Relaxed point defects in AuCs5As2 (R-3m)

Each is one defect in a periodic cell, named by the atoms that it adds and removes. Nearby atoms may have rearranged, and its site needn't be the most stable one. Unless it was free, the lattice is the bulk crystal's, which may come from another functional.

One As vacancy (As11Au6Cs30, charge +1), loosely relaxed in r2SCAN+rVV10:
47
Lattice="6.1704 -10.6875 0 -3.0852 -8.9063 9.3889 -9.2557 -1.7813 -9.3889" pbc="T T T"
Au -3.092 -12.476 -9.057
As -6.202 -7.117 -6.879
Cs -6.01 -10.76 -6.117
Cs -9.28 -5.15 -6.112
Cs -9.182 -8.847 -4.79
Cs -5.929 -3.722 -4.656
Cs -3.097 -8.604 -4.613
Cs -3.078 -12.469 -3.4
Cs -6.238 -7.168 -3.164
Cs 0.085 -7.126 -3.234
Cs -3.058 -1.754 -3.24
As -3.085 -5.358 -2.587
As -3.111 -16.002 -2.518
As -6.113 -10.723 -2.518
As -0.026 -10.713 -2.5
Cs -0.047 -14.264 -0.866
Cs -6.115 -14.228 -0.925
Cs -9.295 -8.925 -0.839
Cs -3.076 -8.93 -0.825
Cs 3.095 -8.908 -0.848
Cs 0.003 -3.557 -0.773
Au -3.096 -5.347 -0.081
Au -3.101 -16.055 -0.018
Au -9.23 -16.015 -0.002
Au -6.166 -10.686 -0.018
Au 0.007 -10.698 -0.003
Cs -6.196 -17.778 0.808
Cs -9.205 -12.497 0.77
Cs 3.039 -12.488 0.769
Cs -6.169 -7.14 0.822
Cs 0.021 -7.128 0.79
Cs -3.069 -12.461 0.871
As -3.053 -5.302 2.422
As -3.127 -16.14 2.483
As 0.063 -10.688 2.499
As -6.225 -10.614 2.484
Cs -6.085 -14.188 3.057
Cs -0.104 -14.33 3.17
Cs -3.056 -8.899 3.245
Cs -3.259 -19.698 3.289
Cs -0.024 -17.873 4.65
Cs 2.797 -12.625 4.717
Cs -3.071 -12.461 4.782
Cs 3.103 -16.135 6.113
Cs -0.04 -10.579 6.128
As 0.043 -14.199 6.884
As -3.112 -8.935 7.142

One As vacancy (As11Au6Cs30, charge -1), loosely relaxed in r2SCAN+rVV10:
47
Lattice="6.1704 -10.6875 0 -3.0852 -8.9063 9.3889 -9.2557 -1.7813 -9.3889" pbc="T T T"
As -5.972 -7.078 -6.871
Cs -6.034 -10.786 -6.137
Cs -9.052 -5.654 -5.886
Cs -5.941 -3.592 -4.733
Cs -3.231 -8.629 -4.587
Cs -6.456 -7.118 -3.306
Cs -2.946 -1.794 -3.255
Cs -0.08 -7.023 -3.211
Cs -3.006 -12.507 -3.038
As 0.076 -10.637 -2.596
As -6.039 -10.59 -2.482
As -3.259 -5.369 -2.475
As -3.275 -16.03 -2.36
Cs -3.063 -8.892 -0.853
Cs -9.264 -8.797 -0.881
Cs 3.017 -8.775 -0.865
Cs 0.012 -14.2 -0.84
Cs -6.244 -14.118 -0.826
Cs -0.035 -3.586 -0.83
Au 0.017 -10.694 -0.105
Au -9.24 -15.979 0.033
Au -6.218 -10.623 0.002
Au -3.089 -5.344 0.022
Au -3.073 -15.946 0.125
Cs -9.51 -12.31 0.65
Cs 3.247 -12.299 0.815
Cs -6.173 -7.077 0.795
Cs -6.13 -17.517 0.903
Cs 0.05 -7.113 0.883
Cs -3.084 -12.421 0.961
As 0.005 -10.698 2.393
As -6.504 -10.615 2.475
As -2.963 -5.386 2.512
As -2.953 -16.03 2.616
Cs -3.573 -19.678 3.085
Cs -3.327 -8.982 3.05
Cs -5.959 -14.107 3.228
Cs 0.136 -14.311 3.287
Cs -0.371 -17.958 4.617
Cs -2.797 -12.392 4.745
Cs -0.309 -7.539 4.671
Cs 3.294 -12.965 4.771
Cs 0.387 -10.858 5.998
Cs 2.943 -16.407 6.385
As -2.742 -9.337 6.628
As -0.025 -14.283 6.925
Au 3.007 -19.059 9.041

One Cs vacancy (As12Au6Cs29, charge -1), relaxed in r2SCAN+rVV10:
47
Lattice="6.1704 -10.6875 0 -3.0852 -8.9063 9.3889 -9.2557 -1.7813 -9.3889" pbc="T T T"
Au -6.154 -7.13 -9.236
Au -3.096 -12.483 -9.135
As -6.106 -7.06 -6.744
As -3.053 -12.541 -6.642
Cs -9.35 -5.454 -6.22
Cs -6.065 -10.658 -6.123
Cs -9.17 -8.994 -4.684
Cs -6.381 -3.632 -4.688
Cs -2.986 -8.93 -4.559
Cs -6.069 -14.189 -4.545
Cs 0.028 -6.832 -3.4
Cs -2.998 -1.899 -3.397
Cs -6.155 -7.177 -3.177
Cs -3.079 -12.408 -2.925
As -6.316 -10.779 -2.565
As -3.031 -16.003 -2.543
As 0.064 -10.565 -2.527
As -3.148 -5.409 -2.283
Cs -0.025 -3.549 -1.122
Cs -0.007 -14.206 -0.782
Cs -9.271 -8.911 -0.794
Cs 3.089 -8.919 -0.766
Cs -6.136 -14.243 -0.672
Cs -3.111 -8.937 -0.647
Au -6.185 -10.703 -0.079
Au -3.072 -16.014 -0.05
Au 0.007 -10.66 -0.039
Au -3.117 -5.349 0.2
Cs -9.271 -12.497 0.822
Cs -0.002 -7.076 0.806
Cs -6.162 -17.815 0.941
Cs 3.096 -12.49 0.925
Cs -6.201 -7.122 0.906
Cs -3.058 -12.472 1.338
As -3.095 -16.116 2.439
As -6.21 -10.653 2.406
As 0.095 -10.567 2.442
As -3.235 -5.438 2.679
Cs -3.049 -19.628 3.323
Cs -6.038 -14.135 3.545
Cs -0.132 -14.097 3.478
Cs -3.105 -9.124 3.582
Cs 0.008 -17.743 4.785
Cs -0.223 -10.851 6.001
Cs 3.177 -16.04 6.203
As 0.124 -14.309 7.06
As -3.124 -8.848 7.149

One Au vacancy (As12Au5Cs30, charge -1), relaxed in r2SCAN+rVV10:
47
Lattice="6.1704 -10.6875 0 -3.0852 -8.9063 9.3889 -9.2557 -1.7813 -9.3889" pbc="T T T"
As -6.076 -7.103 -6.915
As -3.06 -12.453 -6.63
Cs -9.21 -5.415 -6.19
Cs -6.233 -10.641 -6.076
Cs -3.07 -9.175 -4.765
Cs -5.933 -14.182 -4.686
Cs -6.435 -3.447 -4.63
Cs 0.015 -7.096 -3.501
Cs -6.123 -7.118 -3.392
Cs -3.164 -1.819 -3.304
Cs -3.118 -12.473 -2.849
As -3.03 -16.096 -2.607
As -6.229 -10.629 -2.474
As 0 -10.621 -2.498
As -3.015 -5.338 -2.35
Cs -3.086 -8.85 -1.015
Cs -9.44 -9.027 -0.877
Cs 3.184 -8.967 -0.927
Cs 0.025 -3.404 -0.864
Cs -6.238 -14.276 -0.723
Cs 0.083 -14.237 -0.74
Au -3.131 -16.056 -0.134
Au -6.161 -10.693 0.01
Au -0.006 -10.683 -0.01
Au 3.088 -5.345 0
Au -3.034 -5.319 0.134
Cs -6.251 -7.141 0.742
Cs 0.073 -7.104 0.723
Cs -6.19 -17.974 0.865
Cs -9.348 -12.411 0.928
Cs 3.275 -12.35 0.877
Cs -3.078 -12.529 1.014
As -3.151 -16.039 2.35
As -6.167 -10.756 2.497
As 0.062 -10.746 2.473
As -3.135 -5.279 2.607
Cs -3.048 -8.903 2.85
Cs -3.002 -19.557 3.303
Cs -0.045 -14.259 3.392
Cs -6.18 -14.281 3.499
Cs 0.268 -17.929 4.631
Cs -0.229 -7.198 4.685
Cs -3.096 -12.201 4.764
Cs 0.067 -10.736 6.075
Cs 3.046 -15.964 6.191
As -3.105 -8.924 6.631
As -0.089 -14.275 6.916
